Relaxed structures: amorphous SiO2/HfO2 with an oxide layer of 75% Nb and 25% U

Each slab has the added oxide between SiO2 below and HfO2 above. Learned potentials melted, quenched and relaxed it. DFT then relaxed only its middle, for up to 12 steps.

A slab (Hf24Nb6O117Si24U2), relaxed in r2SCAN:
173
Lattice="10.5 0 0 0 10.5 0 0 0 30" pbc="T T F"
O 6.88 1.986 5.262
O 9.453 3.037 5.252
O 0.9 5.006 5.356
O 8.8 5.603 5.477
O 7.811 8.13 5.497
O 8.746 0.333 5.635
O 3.539 5.602 5.654
Si 8.409 1.913 5.838
O 6.226 5.941 5.756
O 4.389 0.881 5.915
Si 9.922 4.499 5.872
O 1.839 7.519 5.866
O 4.967 3.49 5.961
Si 2.026 5.938 6.119
Si 7.684 6.596 6.099
Si 5.539 1.998 6.185
O 10.185 8.838 6.185
Si 8.664 9.329 6.246
O 2.057 10.131 6.167
Si 4.941 5.082 6.272
Si 1.22 8.806 6.609
Si 3.386 0.126 6.956
O 8.416 2.32 7.409
O 10.035 4.465 7.501
O 3.985 9.291 7.642
O 5.978 1.661 7.731
O 1.813 5.718 7.72
O 7.998 6.759 7.713
O 8.048 9.364 7.766
O 4.933 5.23 7.876
O 3.024 1.074 8.2
O 1.264 8.725 8.231
O 1.68 3.224 8.298
Si 0.859 4.606 8.415
O 5.887 7.891 8.425
Si 7.259 2.281 8.525
Si 7.469 8.053 8.565
Si 4.512 8.521 8.943
Si 2.844 2.406 9.062
O 6.791 3.73 9.075
Si 5.304 4.363 9.169
O 4.221 3.183 9.255
O 9.869 10.218 9.292
O 3.573 7.291 9.44
Si 0.624 9.234 9.594
O 7.858 1.463 9.765
O 0.464 4.902 9.954
O 7.798 8.142 10.146
O 4.742 9.44 10.283
Si 9.102 0.659 10.373
O 5.173 5.346 10.43
O 0.211 8.009 10.544
O 1.656 10.13 10.461
O 2.409 2.059 10.576
Si 3.935 6.353 10.727
O 10.311 1.562 10.988
Si 1.345 1.043 11.183
O 2.669 5.488 11.155
Si 1.142 5.045 11.433
Si 7.852 8.795 11.649
O 8.494 10.277 11.564
Si 4.797 8.906 11.839
O 4.434 7.335 11.891
Si 0.044 7.746 12.145
O 1.158 3.676 12.271
O 0.388 6.179 12.328
O 6.37 8.973 12.299
O 8.959 7.96 12.516
O 3.668 9.665 12.735
O 1.52 0.769 12.803
O 1.057 8.723 12.975
Si 2.195 9.818 13.451
O 2.771 6.771 13.907
Hf 1.025 2.738 13.985
O 9.967 3.977 14.33
O 3.037 2.004 14.377
O 7.053 2.678 15.041
O 2.358 9.905 15.038
O 1.895 4.12 15.211
O 0.127 1.438 15.416
O 4.531 4.36 15.356
O 7.948 5.2 15.523
U 2.92 6.185 15.558
O 5.041 6.813 15.658
Nb 9.751 5.049 15.811
Nb 3.396 2.854 15.896
O 0.371 6.643 15.974
U 6.447 3.806 16.269
O 5.009 2.277 16.694
O 3.425 8.11 16.949
O 10.269 3.646 16.975
O 2.29 1.809 17.146
Hf 2.614 9.88 17.081
Nb 10.332 1.798 17.195
O 2.901 5.4 17.242
O 8.708 8.682 17.252
Nb 5.276 7.3 17.435
O 6.154 5.297 17.504
O 6.022 8.944 17.541
O 0.876 9.139 17.459
O 8.581 1.498 17.648
Nb 10.153 7.645 17.645
O 9.116 5.899 17.764
O 0.671 1.02 18.834
O 3.466 0.13 18.858
O 1.151 6.776 18.945
O 4.194 6.804 18.972
Hf 7.564 9.066 18.986
O 6.663 3.414 19.095
O 3.867 3.642 19.066
O 6.752 7.103 19.115
O 6.49 0.385 19.232
O 1.374 3.713 19.233
Hf 2.655 1.98 19.326
O 9.033 3.454 19.27
Hf 7.858 5.218 19.306
Hf 2.709 5.347 19.428
O 9.348 7.954 19.523
Nb 7.953 1.804 19.709
O 8.855 10.47 19.8
Hf 5.243 3.61 20.634
Hf 5.025 10.468 20.612
Hf 0.135 0.252 20.682
Hf 0 3.708 20.68
O 9.387 5.479 20.665
Hf 0.218 7.101 20.69
Hf 5.286 7.146 20.708
O 4.151 1.821 20.794
O 4.126 8.754 20.86
O 6.671 5.304 21.046
O 4.109 5.352 20.959
O 6.674 8.888 21.009
O 1.462 1.839 21.104
O 9.382 1.932 21.081
O 1.022 8.962 21.099
O 6.729 2.02 21.182
O 1.433 5.409 21.154
O 0.243 0.143 22.792
O 5.494 0.145 22.796
O 0.242 3.638 22.788
O 5.493 3.643 22.796
O 0.241 7.141 22.788
O 5.493 7.143 22.795
O 2.774 0.142 22.987
O 8.024 0.147 22.99
O 2.773 3.644 22.983
O 8.022 3.645 22.989
O 2.772 7.142 22.988
O 8.022 7.146 22.995
Hf 1.659 1.892 23.269
Hf 6.908 1.896 23.279
Hf 1.66 5.391 23.27
Hf 6.91 5.395 23.28
Hf 1.66 8.892 23.271
Hf 6.911 8.897 23.278
Hf 4.246 0.142 24.379
Hf 9.498 0.145 24.378
Hf 4.244 3.642 24.379
Hf 9.498 3.643 24.377
Hf 4.247 7.142 24.38
Hf 9.5 7.143 24.379
O 0.296 1.893 24.748
O 0.296 5.391 24.745
O 0.296 8.888 24.747
O 3.101 1.895 24.795
O 5.544 1.893 24.756
O 8.353 1.896 24.803
O 3.101 5.392 24.8
O 5.545 5.394 24.754
O 8.355 5.394 24.806
O 3.102 8.893 24.801
O 5.544 8.892 24.751
O 8.354 8.899 24.805

A slab (Hf24Nb6O117Si24U2), relaxed in r2SCAN:
173
Lattice="10.5 0 0 0 10.5 0 0 0 30" pbc="T T F"
O 8.882 0.385 5.023
O 0.942 1.291 5.117
O 0.524 9.231 5.246
O 6.196 0.616 5.336
O 3.593 0.827 5.25
O 0.556 6.672 5.478
Si 10.387 0.167 5.603
O 7.774 2.646 5.816
O 2.601 3.229 5.758
Si 7.65 1.052 5.869
Si 2.325 1.642 5.859
O 9.667 4.363 5.974
O 2.803 8.039 5.982
Si 1.197 8.036 6.098
Si 4.857 0.524 6.234
O 7.023 5.058 6.239
O 5.389 7.23 6.165
Si 0.125 5.529 6.544
Si 8.195 3.984 6.595
O 4.294 5.002 6.57
Si 5.708 5.776 6.827
Si 4.173 8.086 6.843
O 4.696 9.592 6.935
Si 2.924 4.26 6.974
O 10.269 0.291 7.214
O 1.544 5.079 7.204
O 7.701 0.554 7.421
O 2.305 1.253 7.462
O 4.858 1.587 7.492
O 9.619 6.216 7.638
O 0.794 8.129 7.696
O 8.791 8.791 8.118
Si 8.999 10.402 8.124
O 8.339 3.732 8.192
O 3.883 7.493 8.337
Si 3.509 1.893 8.369
O 3.242 3.494 8.379
O 5.988 5.991 8.415
Si 9.894 7.629 8.374
Si 5.011 6.87 9.364
O 9.17 0.601 9.542
Si 8.732 3.986 9.736
O 3.358 1.367 9.891
O 9.934 7.377 9.966
O 10.334 3.975 10.11
O 5.993 7.886 10.147
O 6.654 10.396 10.207
O 8.187 5.414 10.293
O 4.261 6.006 10.473
O 8.056 2.8 10.6
O 4.135 9.539 10.589
Si 3.041 0.173 10.945
Si 5.705 9.268 10.931
Nb 7.986 0.946 11.019
O 1.486 10.191 10.986
Si 9.056 6.552 11.058
O 2.033 4.978 11.202
Si 0.561 4.448 11.494
Si 3.551 5.21 11.651
O 4.275 3.766 11.813
O 9.277 0.025 11.996
O 10.193 5.752 12.033
O 8.356 7.394 12.197
Si 0.368 10.096 12.23
O 6.58 1.535 12.311
O 3.469 0.635 12.491
O 6.11 9.325 12.5
O 0.582 3.343 12.635
O 0.352 8.628 12.834
Nb 5.408 2.803 12.99
O 3.66 5.989 13.071
O 3.431 8.567 13.095
O 0.87 0.818 13.151
Si 3.339 10.063 13.731
Si 0.508 2.232 13.828
Hf 9.695 7.231 13.777
O 6.346 4.134 13.9
Si 3.872 7.288 14.012
O 9.473 2.125 14.33
O 5.447 7.516 14.466
O 4.667 2.332 14.558
U 6.501 9.29 14.635
O 7.359 0.5 14.741
O 8.341 8.35 14.742
O 4.581 10.226 14.825
O 9.014 5.634 14.89
O 2.19 10.045 14.863
O 1.592 2.579 14.983
O 3.022 7.294 15.381
O 3.682 4.507 15.511
O 0.202 7.806 15.51
Nb 5.644 3.868 15.744
Nb 8.793 1.532 16.065
O 1.045 5.049 16.102
O 9.749 10.487 16.251
O 6.982 2.659 16.378
Hf 9.587 4.989 16.588
Nb 3.135 9.903 16.561
O 9.775 2.982 16.703
U 2.553 3.476 16.676
O 6.096 5.426 16.653
O 7.222 9.359 16.73
Hf 1.623 6.937 16.758
Hf 9.186 8.557 16.795
O 3.05 1.07 17.055
O 4.688 9.086 17.179
O 4.66 3.027 17.263
O 10.166 6.77 17.692
O 1.989 8.846 17.772
O 8.226 1.23 18.068
O 8.222 4.582 18.118
O 2.422 5.661 18.136
O 7.803 7.403 18.136
O 1.606 2.789 18.152
Hf 6.367 2.201 18.446
Hf 6.244 9.058 18.483
Nb 6.459 5.758 18.58
O 9.552 9.226 18.695
O 5.692 0.476 18.842
O 5.457 7.224 19.044
O 5.775 4.164 19.199
Hf 9.068 0.461 19.799
Hf 9.204 7.368 19.768
O 10.169 2.425 19.948
Hf 8.935 3.959 19.916
Hf 1.963 9.201 19.936
O 3.066 0.51 20.029
O 10.342 5.358 19.95
Hf 1.853 5.867 20.045
Hf 1.692 2.023 20.126
O 3.129 7.521 20.148
O 0.555 0.188 20.221
O 7.498 2.318 20.217
O 7.549 9.337 20.206
O 2.647 3.942 20.325
O 7.659 5.84 20.259
O 0.626 7.708 20.263
O 5.019 2.272 21.434
O 5.076 9.261 21.387
O 5.05 5.747 21.466
O 8.553 0.542 21.847
O 8.603 7.547 21.825
Hf 4.06 4.019 21.939
O 8.491 4.025 21.901
Hf 4.103 0.499 21.956
O 2.537 2.123 21.999
O 2.603 5.819 22.009
Hf 4.114 7.516 21.983
O 2.597 9.284 21.972
Hf 7.007 2.267 22.257
Hf 7.007 5.771 22.256
Hf 7.007 9.268 22.26
O 6.117 0.518 22.882
O 0.092 2.258 22.913
O 6.119 4.018 22.875
O 0.091 5.764 22.916
O 6.116 7.518 22.884
O 0.091 9.262 22.925
Hf 9.529 0.516 23.629
Hf 9.531 4.016 23.617
Hf 9.529 7.516 23.625
O 3.169 0.514 23.803
Hf 1.843 2.263 23.85
O 3.171 4.018 23.801
O 3.173 7.516 23.813
Hf 1.844 5.765 23.852
Hf 1.844 9.262 23.855
O 8.315 2.266 23.976
O 8.313 5.76 23.972
O 8.312 9.262 23.982
O 0.804 0.516 24.698
O 0.804 4.011 24.689
O 0.803 7.511 24.697

A slab (Hf24Nb6O117Si24U2), relaxed in r2SCAN:
173
Lattice="10.5 0 0 0 10.5 0 0 0 30" pbc="T T F"
O 8.595 2.858 5.248
O 0.786 3.398 5.424
O 10.207 0.818 5.513
O 5.875 2.416 5.569
O 2.65 5.409 5.587
O 3.262 2.797 5.723
O 3.583 8.041 5.796
O 1.741 9.798 5.788
Si 10.053 2.413 5.851
O 4.184 0.282 6.008
Si 7.246 3.088 6.149
Si 2.167 3.931 6.128
O 9.866 8.601 6.207
Si 4.482 1.883 6.254
Si 0.245 10.005 6.323
O 7.181 4.684 6.432
O 5.073 6.066 6.361
Si 3.532 6.531 6.4
O 7.477 7.368 6.398
Si 3.209 9.513 6.384
Si 6.567 6.095 6.935
Si 8.673 8.107 7.231
O 10.048 2.59 7.46
O 7.49 2.323 7.559
O 4.572 2.184 7.843
O 2.063 4.099 7.762
O 2.935 6.519 7.921
O 0.291 10.341 7.913
O 3.147 9.309 7.986
O 8.343 9.506 8.025
Si 8.811 2.454 8.48
O 8.938 7.068 8.5
O 6.499 6.269 8.556
Si 2.335 5.307 8.833
Si 9.527 10.202 8.922
Si 4.002 1.861 9.346
O 9.015 1.153 9.387
O 8.39 3.654 9.434
Si 7.778 6.668 9.542
O 2.499 2.424 9.637
Si 3.443 9.302 9.556
O 1.239 6.196 9.674
O 3.853 0.331 9.856
O 3.428 4.877 10.002
O 4.688 8.415 10.029
O 0.281 3.87 10.16
O 5.136 2.475 10.333
O 2.142 8.688 10.306
O 9.846 9.42 10.287
O 7.179 7.864 10.43
Si 9.25 4.298 10.624
O 8.617 5.779 10.611
Si 1.372 2.81 10.719
Si 1.587 7.259 10.864
Si 5.712 7.793 11.108
O 0.653 1.477 11.25
O 5.32 6.222 11.284
Si 3.887 5.514 11.454
Si 5.676 1.93 11.749
O 6.49 0.556 11.776
O 2.727 6.592 11.829
O 0.275 7.527 11.764
Si 10.001 8.954 11.838
O 2.018 3.492 12.03
O 9.04 3.728 12.095
O 6.599 3.083 12.409
O 5.757 8.489 12.55
O 8.603 8.947 12.614
O 4.325 1.803 12.723
O 0.498 9.922 12.717
Si 0.356 1.021 12.772
O 4.112 4.58 12.813
O 9.371 1.409 13.264
Hf 6.988 9.853 13.266
Nb 3.183 3.043 13.473
Nb 8.097 2.866 13.553
O 1.396 1.776 13.817
O 7.149 1.319 14.377
O 9.692 4.053 14.439
O 5.376 10.013 14.748
O 2.067 4.673 14.802
O 7.27 3.922 14.984
O 3.307 2.488 15.319
O 8.031 9.598 15.396
O 3.872 7.737 15.456
U 0.655 3.062 15.598
Nb 3.128 5.976 15.788
U 8.619 5.316 15.948
Si 4.498 9.188 15.867
O 9.73 2.007 16.031
O 9.254 7.256 15.961
Hf 6.71 0.5 16.174
O 4.522 4.921 16.201
O 6.871 5.958 16.455
O 3.39 10.191 16.472
O 10.413 4.786 16.677
O 5.597 2.224 16.762
O 5.759 9.21 16.943
Nb 8.853 8.858 16.957
Hf 3.565 1.579 17.132
Nb 6.112 4.089 17.183
O 0.025 9.556 17.177
O 1.567 2.197 17.255
O 2.188 6.147 17.294
O 7.957 3.97 17.53
O 7.745 0.018 17.852
O 7.847 8.084 18.431
O 5.1 0.441 18.717
O 3.476 2.786 18.756
O 5.507 4.391 18.81
O 10.265 7.581 18.775
O 5.233 7.767 18.944
Nb 6.203 9.358 19.007
Hf 0.882 9.477 19.048
O 10.35 0.825 19.074
O 2.383 0.384 19.216
O 0.327 4.156 19.161
Hf 1.126 6.086 19.167
Hf 1.295 2.305 19.421
O 2.217 8.005 19.572
O 7.993 2.515 20.134
O 2.821 5.583 20.055
O 8.061 5.816 20.2
Hf 8.894 7.587 20.319
Hf 8.897 0.811 20.429
Hf 3.99 0.906 20.422
Hf 4.14 4.041 20.384
Hf 9.102 4.14 20.401
Hf 3.98 7.409 20.422
O 7.629 9.568 20.405
O 4.894 9.443 20.804
O 10.324 9.361 20.786
O 5.248 2.387 20.92
O 2.605 2.458 20.938
O 10.496 6.077 20.89
O 10.382 2.394 20.974
O 5.122 5.845 20.971
O 3.972 0.662 22.532
O 9.223 0.668 22.526
O 3.968 4.165 22.529
O 9.217 4.167 22.527
O 3.971 7.665 22.532
O 9.22 7.659 22.529
O 1.248 0.66 22.728
O 6.5 0.662 22.718
O 1.246 4.162 22.732
O 6.495 4.162 22.72
O 1.248 7.656 22.73
O 6.497 7.662 22.72
Hf 0.133 2.411 23.013
Hf 5.382 2.411 23.01
Hf 0.131 5.909 23.019
Hf 5.381 5.912 23.009
Hf 0.135 9.409 23.012
Hf 5.381 9.412 23.014
Hf 2.719 0.659 24.117
Hf 7.969 0.662 24.109
Hf 2.72 4.159 24.118
Hf 7.966 4.161 24.11
Hf 2.719 7.658 24.119
Hf 7.966 7.66 24.111
O 1.571 2.41 24.544
O 4.012 2.411 24.483
O 6.819 2.412 24.536
O 9.26 2.414 24.482
O 1.572 5.909 24.55
O 4.015 5.912 24.486
O 6.819 5.912 24.535
O 9.261 5.911 24.491
O 1.57 9.408 24.542
O 4.013 9.414 24.489
O 6.82 9.412 24.537
O 9.261 9.414 24.479

A slab (Hf24Nb6O117Si24U2), relaxed in r2SCAN:
173
Lattice="10.5 0 0 0 10.5 0 0 0 30" pbc="T T F"
O 2.804 2.815 5.291
O 8.186 3.61 5.272
O 5.684 2.677 5.438
O 4.209 0.537 5.501
O 9.304 6.249 5.528
O 0.268 4.088 5.612
O 7.726 0.898 5.656
O 0.856 7.983 5.713
Si 4.201 2.12 5.864
Si 7.235 2.443 5.946
Si 9.264 4.665 5.945
O 6.186 9.282 5.934
O 3.549 8.567 6.021
O 8.827 8.846 5.955
Si 1.425 3.113 6.182
Si 9.853 7.605 6.264
Si 4.667 9.713 6.322
Si 7.643 9.903 6.347
O 0.707 1.694 6.576
Si 2.077 8.446 6.697
O 1.689 9.894 7.301
O 4.124 2.274 7.469
O 8.797 4.752 7.5
O 7.365 2.613 7.569
O 1.978 3.761 7.567
Si 0.971 0.713 7.859
O 2.145 7.383 7.929
O 10.065 7.369 7.891
O 4.688 10.034 7.911
O 7.71 10.076 7.958
Si 2.926 2.761 8.436
Si 7.881 3.848 8.486
O 10.11 0.345 8.622
O 1.993 1.491 8.866
Si 0.854 7.152 8.894
O 6.647 4.583 9.182
Si 8.694 10.226 9.243
Si 4.708 9.809 9.512
O 8.869 3.271 9.637
O 3.631 3.537 9.62
O 0.932 5.863 9.829
O 0.888 8.451 9.93
O 8.6 8.711 9.898
O 3.454 8.888 9.992
O 6.05 9.178 10.111
O 4.503 0.734 10.28
O 6.657 6.763 10.444
O 8.117 0.634 10.471
Si 6.615 5.189 10.693
Si 7.24 8.243 10.681
Si 2.051 9.182 10.766
O 2.021 0.312 11.058
Si 9.068 3.627 11.208
Si 3.87 3.863 11.166
Si 1.153 5.275 11.326
O 0.088 4.085 11.437
O 5.282 4.595 11.401
Si 3.474 0.933 11.514
O 7.944 4.766 11.522
O 2.677 4.83 11.596
O 3.646 2.473 11.994
Si 7.98 1.027 12.075
O 8.856 2.386 12.195
O 7.532 8.297 12.26
O 2.057 8.628 12.279
O 0.987 6.237 12.608
O 6.495 1.243 12.666
O 3.775 0.094 12.884
O 8.765 10.435 13.012
Si 2.893 9.307 13.484
Si 8.178 9.02 13.564
O 3.918 8.204 13.999
O 0.966 3.46 14.21
O 9.38 8.205 14.305
Nb 1.462 5.668 14.377
O 5.387 3.484 14.486
U 5.358 1.673 14.58
O 7.008 9.141 14.643
O 1.937 9.893 14.665
O 10.124 5.523 14.828
O 5.849 6.487 14.823
O 3.167 2.137 15.144
O 3.019 4.999 15.063
O 4.965 0.006 15.326
U 1.065 1.995 15.412
O 1.438 7.303 15.359
Hf 5.292 8.485 15.368
O 7.27 1.61 15.516
Nb 9.795 7.098 15.824
O 9.686 2.271 16.399
O 7.322 4.232 16.393
Nb 6.427 5.897 16.392
O 8.097 6.856 16.41
Hf 3.599 3.624 16.542
Nb 1.833 9.155 16.566
O 1.302 0.562 16.718
O 1.674 3.28 16.84
O 3.62 8.778 16.772
O 5.063 2.308 17.023
Nb 7.957 2.52 16.969
O 0.032 8.436 17.085
O 4.816 5.181 17.246
O 5.84 7.69 17.215
O 10.425 5.712 17.291
O 7.216 1.523 18.429
O 1.807 9.427 18.517
O 8.681 3.809 18.665
O 3.487 3.438 18.811
O 3.485 6.991 18.892
O 8.843 7.113 18.939
Hf 4.896 8.526 18.903
O 9.269 10.31 18.883
O 4.301 0.012 18.967
Nb 9.928 5.322 18.971
Hf 5.154 1.897 19.122
Hf 10.346 8.744 19.233
Hf 4.579 5.244 19.283
O 5.978 3.848 19.628
O 0.655 6.783 19.681
O 0.719 4.271 19.832
O 5.896 6.645 19.776
O 6.63 9.057 19.842
O 1.347 1.485 20.099
Hf 7.926 0.153 20.28
Hf 2.568 10.477 20.309
Hf 2.215 3.177 20.443
Hf 7.761 3.297 20.449
Hf 2.339 7.217 20.54
Hf 7.65 7.255 20.473
O 6.457 1.589 20.679
O 8.624 5.287 20.835
O 3.835 8.703 20.839
O 1.226 8.973 20.813
O 3.788 1.766 20.874
O 9.015 1.807 20.942
O 3.371 5.257 20.908
O 8.973 8.802 20.956
O 2.538 0.021 22.565
O 7.789 0.015 22.565
O 2.535 3.51 22.561
O 7.785 3.518 22.564
O 2.54 7.016 22.56
O 7.788 7.015 22.566
O 5.068 0.016 22.756
O 10.315 0.015 22.762
O 5.063 3.513 22.758
O 10.313 3.516 22.761
O 5.066 7.016 22.762
O 10.316 7.014 22.754
Hf 3.949 1.764 23.049
Hf 9.201 1.764 23.049
Hf 3.953 5.264 23.044
Hf 9.199 5.265 23.049
Hf 3.953 8.766 23.046
Hf 9.202 8.764 23.049
Hf 6.537 0.015 24.148
Hf 1.287 3.513 24.148
Hf 6.534 3.514 24.148
Hf 1.288 7.013 24.144
Hf 1.287 0.014 24.15
Hf 6.538 7.014 24.152
O 2.58 1.766 24.524
O 7.829 1.767 24.52
O 2.582 5.264 24.514
O 7.831 5.266 24.524
O 2.582 8.766 24.516
O 7.832 8.764 24.522
O 0.139 1.765 24.576
O 5.387 1.764 24.575
O 0.141 5.267 24.574
O 5.389 5.264 24.573
O 0.141 8.762 24.575
O 5.39 8.768 24.576

A slab (Hf24Nb6O117Si24U2), relaxed in r2SCAN:
173
Lattice="10.5 0 0 0 10.5 0 0 0 30" pbc="T T F"
O 7.322 1.73 5.28
O 6.641 9.567 5.36
O 9.236 10.458 5.389
O 7.495 7.1 5.546
O 0.609 8.67 5.505
O 7.77 4.581 5.598
O 1.306 0.767 5.749
Si 7.697 0.242 5.833
O 10.034 6.24 5.812
O 4.83 7.526 5.948
O 2.22 6.694 6.006
Si 0.179 10.134 6.044
Si 6.352 8.117 6.092
O 3.028 2.708 6.219
Si 7.357 3.101 6.187
Si 8.454 5.959 6.188
O 4.219 4.967 6.308
Si 0.727 7.261 6.306
Si 3.73 6.478 6.572
O 5.844 3.1 6.804
Si 1.938 1.7 6.921
Si 4.263 3.494 6.975
O 8.655 2.882 7.115
O 7.672 0.173 7.467
O 0.671 2.4 7.722
O 6.643 8.289 7.675
O 0.143 10.117 7.674
O 8.443 6.073 7.822
O 0.541 7.594 7.907
O 2.887 0.908 8.007
O 3.634 6.554 8.17
Si 9.725 2.888 8.303
Si 7.491 9.409 8.476
O 3.903 3.24 8.568
Si 0.024 8.908 8.755
O 10.012 4.357 8.938
O 8.909 8.797 8.993
Si 3.363 1.837 9.255
Si 8.182 5.623 9.387
O 7.753 4.018 9.644
O 9.809 1.977 9.703
Si 3.142 6.552 9.7
O 6.649 9.932 9.75
O 1.671 5.85 9.868
O 4.559 1.093 9.965
O 6.836 6.334 9.988
Si 0.254 5.151 10.141
O 0.765 9.304 10.104
O 2.065 2.059 10.21
O 3.03 8.067 10.257
O 9.452 6.115 10.383
O 4.252 5.802 10.585
Si 5.881 0.506 10.692
Si 0.554 2.268 10.749
O 6.859 1.793 10.881
Si 7.293 3.318 11.068
Si 5.777 5.816 11.125
Si 1.971 8.932 11.117
O 0.532 3.9 11.161
O 6.097 4.287 11.578
O 2.646 10.209 11.81
O 5.392 10.341 12.058
O 0.253 1.718 12.235
O 8.503 3.358 12.159
O 1.325 8.028 12.3
O 5.934 6.779 12.398
O 0.299 5.494 13.092
Nb 3.853 10.152 13.339
U 10.117 3.383 13.471
O 4.296 8.374 13.673
Nb 0.595 7.135 13.771
Si 5.477 7.281 13.854
O 4.674 0.995 14.319
O 8.766 4.776 14.445
O 1.443 3.113 14.452
O 9.55 7.98 14.461
O 6.723 8.022 14.57
O 4.797 6.054 14.662
O 2.454 10.069 14.665
O 9.436 2.498 15.084
O 1.821 6.827 15.06
O 6.806 2.547 15.234
Nb 8.191 8.893 15.481
O 4.058 3.576 15.574
Nb 7.974 3.974 15.926
Si 4.779 5.016 15.899
O 9.098 10.488 15.913
Nb 5.551 1.426 16.037
Nb 2.212 3.12 16.232
O 6.328 4.86 16.321
O 6.486 10.24 16.298
O 1.42 4.669 16.648
Hf 2.191 10.099 16.63
O 3.621 1.24 16.749
O 1.084 1.519 16.754
O 0.864 8.64 16.861
O 8.851 5.411 17.079
O 3.826 5.594 17.099
Hf 1.91 6.981 17.093
O 8.102 8.209 17.111
O 3.366 8.466 17.161
Hf 9.628 1.255 17.351
O 8.627 2.973 17.445
O 5.729 2.11 17.762
O 2.994 3.377 18.269
Hf 6.871 9.475 18.267
O 8.101 0.551 18.659
Si 3.652 4.917 18.731
O 0.628 6.49 18.726
O 5.792 7.749 18.688
O 2.716 10.411 18.785
Hf 4.09 1.578 18.925
O 0.232 3.403 18.891
U 9.36 4.901 18.943
O 5.168 10.298 18.854
O 0.003 0.213 18.978
O 5.16 4.419 18.956
O 3.195 6.612 19.044
Hf 3.964 8.66 19.188
O 8.097 6.208 19.679
O 8.144 3.561 19.991
O 7.66 8.996 20.173
O 2.687 4.776 20.287
Hf 8.979 0.015 20.432
Hf 6.24 3.702 20.447
Hf 1.433 10.425 20.418
O 2.526 1.703 20.482
Hf 1.326 3.262 20.549
Hf 1.621 6.607 20.456
Hf 6.517 7.249 20.519
O 2.294 8.547 20.453
O 5.183 2.046 20.685
O 0.11 5.177 20.942
O 10.385 1.626 21.047
O 4.992 8.52 20.993
O 10.303 9.136 20.996
O 5.557 5.484 21.091
O 1.222 0.054 22.628
O 6.471 0.054 22.618
O 1.22 3.552 22.625
O 6.468 3.557 22.618
O 1.222 7.058 22.624
O 6.47 7.053 22.616
O 3.943 0.058 22.811
O 9.196 0.055 22.818
O 3.939 3.555 22.81
O 9.194 3.556 22.818
O 3.944 7.055 22.818
O 9.192 7.058 22.813
Hf 5.059 1.807 23.097
Hf 10.311 1.806 23.11
Hf 5.057 5.304 23.1
Hf 10.307 5.308 23.103
Hf 5.059 8.807 23.098
Hf 10.311 8.805 23.109
Hf 2.478 0.054 24.209
Hf 7.723 0.053 24.204
Hf 2.473 3.553 24.208
Hf 7.72 3.555 24.204
Hf 2.473 7.055 24.208
Hf 7.72 7.054 24.203
O 1.179 1.806 24.586
O 3.623 1.805 24.627
O 6.427 1.808 24.571
O 8.868 1.805 24.631
O 1.175 5.309 24.576
O 3.617 5.301 24.628
O 6.423 5.306 24.575
O 8.865 5.308 24.627
O 1.181 8.804 24.583
O 3.623 8.808 24.627
O 6.427 8.806 24.572
O 8.869 8.803 24.631
